Relaxed structures: Pm-3m VTc(110) on C2/m Ta2Te3(20-1)

8 cells of VTc(110) on 3 of Ta2Te3(20-1), with [1-1-3] along [112]; the film is strained by +4.7% and +1.5% in the plane and −2.2% along its normal. The learned potential PET-MAD placed the film on the substrate, for up to three pairs of terminations. DFT then relaxed up to 6 Å on each side of the interface, with the rest of the substrate held and the rest of the film rigid, and the same atoms of each slab alone.

The interface (24 Ta, 48 Tc, 36 Te and 48 V atoms), relaxed in r2SCAN+rVV10:
156
Lattice="1.7595 10.2702 0 -10.5572 0 0 0 0 38.4" pbc="T T F"
Te -7.037 6.801 7.032
Te -3.518 6.801 7.032
Te 0.001 6.801 7.032
Te -8.802 10.087 7.79
Te -5.283 10.087 7.79
Te -1.764 10.087 7.79
Te -8.797 3.224 7.87
Te -5.278 3.224 7.87
Te -1.759 3.224 7.87
Ta -8.8 5.849 8.978
Ta -5.281 5.849 8.978
Ta -1.762 5.849 8.978
Ta -7.04 8.402 9.327
Ta -3.521 8.402 9.327
Ta -0.002 8.402 9.327
Ta -8.806 1.071 9.698
Ta -5.287 1.071 9.698
Ta -1.767 1.071 9.698
Ta -7.04 3.633 10.011
Ta -3.521 3.633 10.011
Ta -0.002 3.633 10.011
Te -7.037 6.244 11.116
Te -3.518 6.244 11.116
Te 0.001 6.244 11.116
Te -8.803 9.655 11.233
Te -5.284 9.655 11.233
Te -1.765 9.655 11.233
Te -8.798 2.702 11.957
Te -5.279 2.702 11.957
Te -1.76 2.702 11.957
Te -8.798 7.185 14.378
Te -5.279 7.185 14.378
Te -1.759 7.185 14.378
Te -8.819 0.187 15.084
Te -5.264 0.193 15.056
Te -1.75 0.177 15.104
Te -7.064 3.633 15.089
Te -3.501 3.614 15.094
Te 0.009 3.613 15.142
Ta -7.049 6.266 16.34
Ta -3.511 6.288 16.333
Ta 0.009 6.293 16.384
Ta -5.263 8.804 16.632
Ta -8.804 8.784 16.695
Ta -1.763 8.783 16.656
Ta -7.041 1.476 16.89
Ta -3.513 1.487 16.934
Ta -0.009 1.469 16.972
Ta -5.277 4.121 17.145
Ta -8.793 4.11 17.226
Ta -1.765 4.156 17.195
Te -5.278 6.688 18.468
Te -3.523 10.116 18.496
Te -8.759 6.673 18.578
Te -1.799 6.675 18.577
Te -7.003 10.075 18.554
Te -0.039 10.06 18.587
Te -6.993 3.103 19.082
Te -3.527 3.231 19.091
Te -0.042 3.154 19.152
V -1.825 4.35 21.146
Tc -8.013 6.882 21.235
V -0.054 6.91 21.248
V -5.331 6.958 21.204
Tc -2.669 6.975 21.202
V -8.844 9.495 21.214
Tc -6.237 9.488 21.192
V -3.561 9.545 21.181
Tc -0.867 9.584 21.228
V -8.855 1.733 21.304
V -3.547 1.71 21.295
Tc -6.183 1.753 21.297
Tc -0.882 1.793 21.323
Tc -9.738 4.353 21.347
V -7.132 4.424 21.342
Tc -4.511 4.411 21.294
Tc -9.715 0.479 23.248
Tc -2.694 3.08 23.24
V -3.583 5.637 23.217
Tc -0.944 5.648 23.23
V -7.083 8.212 23.238
Tc -4.458 8.213 23.229
V -1.839 8.195 23.227
Tc 0.824 8.206 23.227
V -7.067 0.482 23.256
Tc -4.44 0.48 23.272
V -1.817 0.467 23.285
Tc -7.972 3.058 23.28
V -5.329 3.064 23.255
V -0.061 3.079 23.273
V -8.845 5.681 23.305
Tc -6.225 5.671 23.278
V -8.845 1.784 25.338
Tc -6.207 1.778 25.332
V -3.571 1.781 25.342
Tc -0.932 1.78 25.329
Tc -9.732 4.364 25.337
V -7.086 4.361 25.341
Tc -4.449 4.361 25.324
V -1.821 4.36 25.325
Tc -7.978 6.937 25.332
V -5.324 6.929 25.327
Tc -2.692 6.926 25.317
V -0.069 6.925 25.336
V -8.851 9.48 25.342
Tc -6.211 9.486 25.326
V -3.574 9.479 25.333
Tc -0.928 9.479 25.33
Tc -9.731 0.5 27.396
V -7.094 0.501 27.392
Tc -4.452 0.5 27.396
V -1.815 0.501 27.392
Tc -7.972 3.068 27.396
V -5.334 3.069 27.392
Tc -2.693 3.068 27.396
V -0.056 3.069 27.392
V -8.853 5.636 27.392
Tc -6.212 5.635 27.396
V -3.575 5.636 27.392
Tc -0.933 5.635 27.396
V -7.094 8.204 27.392
Tc -4.452 8.203 27.396
V -1.815 8.204 27.392
Tc 0.826 8.203 27.396
V -8.85 1.789 29.496
Tc -6.212 1.785 29.455
V -3.571 1.789 29.496
Tc -0.933 1.785 29.455
Tc -9.731 4.353 29.455
V -7.09 4.357 29.496
Tc -4.452 4.353 29.455
V -1.812 4.357 29.496
Tc -7.971 6.92 29.455
V -5.331 6.924 29.496
Tc -2.693 6.92 29.455
V -0.052 6.924 29.496
V -8.85 9.492 29.496
Tc -6.212 9.488 29.455
V -3.571 9.492 29.496
Tc -0.933 9.488 29.455
Tc -9.728 0.5 31.428
V -7.092 0.503 31.434
Tc -4.45 0.5 31.428
V -1.813 0.503 31.434
Tc -7.969 3.067 31.428
V -5.333 3.07 31.434
Tc -2.69 3.067 31.428
V -0.054 3.07 31.434
V -8.852 5.638 31.434
Tc -6.209 5.635 31.428
V -3.573 5.638 31.434
Tc -0.931 5.635 31.428
V -7.092 8.205 31.434
Tc -4.45 8.202 31.428
V -1.813 8.205 31.434
Tc 0.829 8.202 31.428

The strained slab of Pm-3m VTc(110) alone (48 Tc and 48 V atoms), relaxed in r2SCAN+rVV10:
96
Lattice="1.7595 10.2702 0 -10.5572 0 0 0 0 24" pbc="T T F"
V -8.851 1.794 6.925
Tc -6.209 1.792 6.906
V -3.573 1.794 6.925
Tc -0.931 1.793 6.906
Tc -9.729 4.361 6.906
V -7.091 4.362 6.925
Tc -4.451 4.361 6.906
V -1.812 4.361 6.925
Tc -7.969 6.928 6.906
V -5.332 6.928 6.925
Tc -2.69 6.928 6.906
V -0.054 6.928 6.925
V -8.851 9.496 6.925
Tc -6.21 9.495 6.906
V -3.572 9.497 6.925
Tc -0.931 9.495 6.907
Tc -9.73 0.509 8.876
V -7.091 0.509 8.854
Tc -4.452 0.509 8.876
V -1.812 0.509 8.854
Tc -7.971 3.076 8.875
V -5.332 3.077 8.854
Tc -2.692 3.076 8.875
V -0.053 3.076 8.854
V -8.851 5.644 8.854
Tc -6.211 5.644 8.876
V -3.572 5.644 8.854
Tc -0.932 5.644 8.876
V -7.091 8.212 8.854
Tc -4.452 8.211 8.875
V -1.812 8.212 8.854
Tc 0.827 8.211 8.875
V -8.85 1.793 10.964
Tc -6.211 1.792 10.951
V -3.572 1.793 10.964
Tc -0.932 1.792 10.951
Tc -9.73 4.36 10.951
V -7.091 4.36 10.964
Tc -4.451 4.36 10.951
V -1.812 4.361 10.964
Tc -7.971 6.928 10.951
V -5.331 6.928 10.964
Tc -2.692 6.928 10.951
V -0.053 6.928 10.964
V -8.85 9.496 10.964
Tc -6.211 9.495 10.951
V -3.572 9.495 10.964
Tc -0.932 9.495 10.951
Tc -9.73 0.508 13.024
V -7.092 0.509 13.02
Tc -4.451 0.508 13.024
V -1.814 0.509 13.02
Tc -7.97 3.075 13.024
V -5.333 3.077 13.02
Tc -2.692 3.075 13.024
V -0.054 3.077 13.02
V -8.852 5.644 13.02
Tc -6.211 5.643 13.024
V -3.573 5.644 13.02
Tc -0.932 5.643 13.024
V -7.092 8.212 13.02
Tc -4.451 8.211 13.024
V -1.814 8.212 13.02
Tc 0.827 8.211 13.024
V -8.849 1.797 15.124
Tc -6.21 1.793 15.083
V -3.57 1.797 15.124
Tc -0.932 1.793 15.083
Tc -9.729 4.361 15.083
V -7.089 4.364 15.124
Tc -4.451 4.361 15.083
V -1.811 4.364 15.124
Tc -7.97 6.928 15.083
V -5.33 6.932 15.124
Tc -2.691 6.928 15.083
V -0.051 6.932 15.124
V -8.849 9.5 15.124
Tc -6.21 9.496 15.083
V -3.57 9.5 15.124
Tc -0.932 9.496 15.083
Tc -9.727 0.507 17.056
V -7.091 0.51 17.062
Tc -4.449 0.507 17.056
V -1.812 0.51 17.062
Tc -7.968 3.075 17.056
V -5.331 3.078 17.062
Tc -2.689 3.075 17.056
V -0.053 3.078 17.062
V -8.85 5.645 17.062
Tc -6.208 5.642 17.056
V -3.572 5.645 17.062
Tc -0.93 5.642 17.056
V -7.091 8.213 17.062
Tc -4.449 8.21 17.056
V -1.812 8.213 17.062
Tc 0.83 8.21 17.056
